Relaxed crystal structures

NbWTe4 (Pmn21), relaxed in r2SCAN+rVV10:
{"group": "Pmn2_1", "cell": {"a": 3.546, "b": 6.519, "c": 13.562}, "sites": [["W", "2a", 0, 0.5837, 0.5], ["Nb", "2a", 0, 0.0578, 0.0135], ["Te", "2a", 0, 0.8369, 0.6606], ["Te", "2a", 0, 0.6585, 0.1091], ["Te", "2a", 0, 0.3237, 0.8547], ["Te", "2a", 0, 0.1976, 0.4032]]}

TiWTe4 (Pmn21), relaxed in r2SCAN+rVV10:
{"group": "Pmn2_1", "cell": {"a": 3.516, "b": 6.602, "c": 13.384}, "sites": [["W", "2a", 0, 0.5636, 0.5], ["Ti", "2a", 0, 0.0652, 0.0091], ["Te", "2a", 0, 0.821, 0.6556], ["Te", "2a", 0, 0.6751, 0.1085], ["Te", "2a", 0, 0.3341, 0.8538], ["Te", "2a", 0, 0.1841, 0.4013]]}

TiWTe4 (P21/m), relaxed in r2SCAN+rVV10:
{"group": "P2_1/m", "cell": {"a": 12.902, "b": 3.604, "c": 9.612, "beta": 132.89}, "sites": [["W", "2e", 0.9059, 0.25, 0.9895], ["Ti", "2e", 0.3768, 0.25, 0.0061], ["Te", "2e", 0.1872, 0.25, 0.2865], ["Te", "2e", 0.3992, 0.75, 0.24], ["Te", "2e", 0.6706, 0.25, 0.2464], ["Te", "2e", 0.9141, 0.75, 0.2221]]}

NiWTe4 (P21/m), relaxed in r2SCAN+rVV10:
{"group": "P2_1/m", "cell": {"a": 6.419, "b": 3.66, "c": 12.828, "beta": 88.98}, "sites": [["W", "2e", 0.8221, 0.25, 0.9925], ["Ni", "2e", 0.7472, 0.25, 0.5049], ["Te", "2e", 0.0789, 0.25, 0.1564], ["Te", "2e", 0.5731, 0.75, 0.1097], ["Te", "2e", 0.9151, 0.75, 0.3972], ["Te", "2e", 0.4304, 0.25, 0.3889]]}

TaWTe4 (Pmn21), relaxed in r2SCAN+rVV10:
{"group": "Pmn2_1", "cell": {"a": 3.54, "b": 6.484, "c": 13.649}, "sites": [["W", "2a", 0, 0.5812, 0.5], ["Ta", "2a", 0, 0.0616, 0.0132], ["Te", "2a", 0, 0.8358, 0.6602], ["Te", "2a", 0, 0.6623, 0.1092], ["Te", "2a", 0, 0.3257, 0.8549], ["Te", "2a", 0, 0.1929, 0.4037]]}

VWTe4 (Pmn21), relaxed in r2SCAN+rVV10:
{"group": "Pmn2_1", "cell": {"a": 3.492, "b": 6.372, "c": 13.468}, "sites": [["W", "2a", 0, 0.559, 0.5], ["V", "2a", 0, 0.0834, 0.0129], ["Te", "2a", 0, 0.8204, 0.6558], ["Te", "2a", 0, 0.6918, 0.1087], ["Te", "2a", 0, 0.3387, 0.8555], ["Te", "2a", 0, 0.1625, 0.4064]]}

W2SbTe3 (Pmn21), relaxed in r2SCAN+rVV10:
{"group": "Pmn2_1", "cell": {"a": 3.48, "b": 6.353, "c": 13.526}, "sites": [["W", "2a", 0, 0.5847, 0.5], ["W", "2a", 0, 0.0612, 0.0163], ["Sb", "2a", 0, 0.8384, 0.6657], ["Te", "2a", 0, 0.6665, 0.1096], ["Te", "2a", 0, 0.3168, 0.8542], ["Te", "2a", 0, 0.1863, 0.4046]]}

NbWTe4 (Cm), relaxed in r2SCAN+rVV10:
{"group": "Cm", "cell": {"a": 14.503, "b": 3.546, "c": 6.52, "beta": 110.79}, "sites": [["W", "2a", 0, 0, 0], ["Nb", "2a", 0.5142, 0, 0.3706], ["Te", "2a", 0.1609, 0, 0.3802], ["Te", "2a", 0.6097, 0, 0.8452], ["Te", "2a", 0.355, 0, 0.9821], ["Te", "2a", 0.9032, 0, 0.5376]]}

PbWTe3 (P-1), relaxed in r2SCAN+rVV10:
{"group": "P-1", "cell": {"a": 6.393, "b": 6.813, "c": 13.713, "alpha": 97.49, "beta": 84.98, "gamma": 89.99}, "sites": [["W", "2i", 0.8224, 0.1234, 0.9934], ["W", "2i", 0.8231, 0.6234, 0.9934], ["Te", "2i", 0.0508, 0.1646, 0.1533], ["Te", "2i", 0.0502, 0.6656, 0.1534], ["Te", "2i", 0.5477, 0.4036, 0.1087], ["Te", "2i", 0.55, 0.9037, 0.1092], ["Pb", "2i", 0.2784, 0.4999, 0.3835], ["Pb", "2i", 0.7646, 1.0003, 0.3848], ["Te", "2i", 0.7689, 0.4705, 0.3955], ["Te", "2i", 0.2704, 0.9705, 0.394]]}

Pb3W2Te7 (P1), relaxed in r2SCAN+rVV10:
{"group": "P1", "cell": {"a": 6.4, "b": 6.77, "c": 17.136, "alpha": 95.74, "beta": 86.55, "gamma": 90}, "sites": [["W", "1a", 0.8234, 0.1237, 0.9946], ["W", "1a", 0.8214, 0.6235, 0.994], ["W", "1a", 0.1784, 0.876, 0.0044], ["W", "1a", 0.1772, 0.3765, 0.0045], ["Te", "1a", 0.0617, 0.1553, 0.1218], ["Te", "1a", 0.0576, 0.6564, 0.1215], ["Te", "1a", 0.9398, 0.8436, 0.8772], ["Te", "1a", 0.9414, 0.3442, 0.8771], ["Te", "1a", 0.552, 0.3976, 0.0861], ["Te", "1a", 0.5561, 0.8969, 0.087], ["Te", "1a", 0.4437, 0.603, 0.9115], ["Te", "1a", 0.4486, 0.1031, 0.9128], ["Pb", "1a", 0.2932, 0.4972, 0.3167], ["Pb", "1a", 0.7659, 0.9963, 0.3127], ["Te", "1a", 0.7801, 0.4454, 0.3129], ["Te", "1a", 0.2811, 0.9457, 0.314], ["Pb", "1a", 0.7531, 0.5227, 0.4987], ["Pb", "1a", 0.2492, 1.0231, 0.4998], ["Te", "1a", 0.2507, 0.4961, 0.5006], ["Te", "1a", 0.7517, -0.0046, 0.498], ["Pb", "1a", 0.2365, 0.5909, 0.686], ["Pb", "1a", 0.7091, 0.0897, 0.6819], ["Te", "1a", 0.7213, 0.5395, 0.6844], ["Te", "1a", 0.2223, 0.0398, 0.6856]]}

PbWTe3 (P-1), relaxed in r2SCAN+rVV10:
{"group": "P-1", "cell": {"a": 6.39, "b": 6.814, "c": 27.387, "alpha": 90.19, "beta": 90.78, "gamma": 90}, "sites": [["W", "2i", 0.2077, 0.2516, 0.1294], ["W", "2i", 0.2074, 0.7519, 0.1293], ["W", "2i", 0.5639, 0.5019, 0.1358], ["W", "2i", 0.5652, 0.0016, 0.1358], ["Te", "2i", 0.4711, 0.252, 0.2084], ["Te", "2i", 0.4691, 0.7534, 0.2084], ["Te", "2i", 0.301, 0.5007, 0.0566], ["Te", "2i", 0.3016, 0.0008, 0.0566], ["Te", "2i", 0.9561, 0.5027, 0.1864], ["Te", "2i", 0.96, 0.0025, 0.1868], ["Te", "2i", 0.8141, 0.2509, 0.0788], ["Te", "2i", 0.8138, 0.7512, 0.0787], ["Pb", "2i", 0.7476, 0.536, 0.3251], ["Pb", "2i", 0.2323, 0.0359, 0.3252], ["Te", "2i", 0.2392, 0.4933, 0.3259], ["Te", "2i", 0.741, 0.9933, 0.3257], ["Te", "2i", 0.7467, 0.497, 0.4362], ["Te", "2i", 0.2463, 0.9967, 0.4364], ["Pb", "2i", 0.2476, 0.5307, 0.4369], ["Pb", "2i", 0.7454, 0.0309, 0.4367]]}

PbWTe3 (Pnma), relaxed in r2SCAN+rVV10:
{"group": "Pnma", "cell": {"a": 9.242, "b": 3.67, "c": 16.495}, "sites": [["W", "4c", 0.1017, 0.25, 0.0387], ["Pb", "4c", 0.5126, 0.75, 0.1562], ["Te", "4c", 0.942, 0.75, 0.122], ["Te", "4c", 0.3226, 0.75, 1.0012], ["Te", "4c", 0.2492, 0.25, 0.1924]]}

PbWTe3 (P-1), relaxed in LDA:
{"group": "P-1", "cell": {"a": 6.331, "b": 6.619, "c": 13.323, "alpha": 97.08, "beta": 85, "gamma": 90}, "sites": [["W", "2i", 0.8205, 0.1235, 0.9938], ["W", "2i", 0.8217, 0.6235, 0.994], ["Te", "2i", 0.0488, 0.1636, 0.1575], ["Te", "2i", 0.0497, 0.6646, 0.1578], ["Te", "2i", 0.5439, 0.4026, 0.1117], ["Te", "2i", 0.5467, 0.903, 0.1124], ["Pb", "2i", 0.2787, 0.4699, 0.3818], ["Pb", "2i", 0.7648, 0.9704, 0.3821], ["Te", "2i", 0.7696, 0.4732, 0.3925], ["Te", "2i", 0.2702, 0.9733, 0.3922]]}
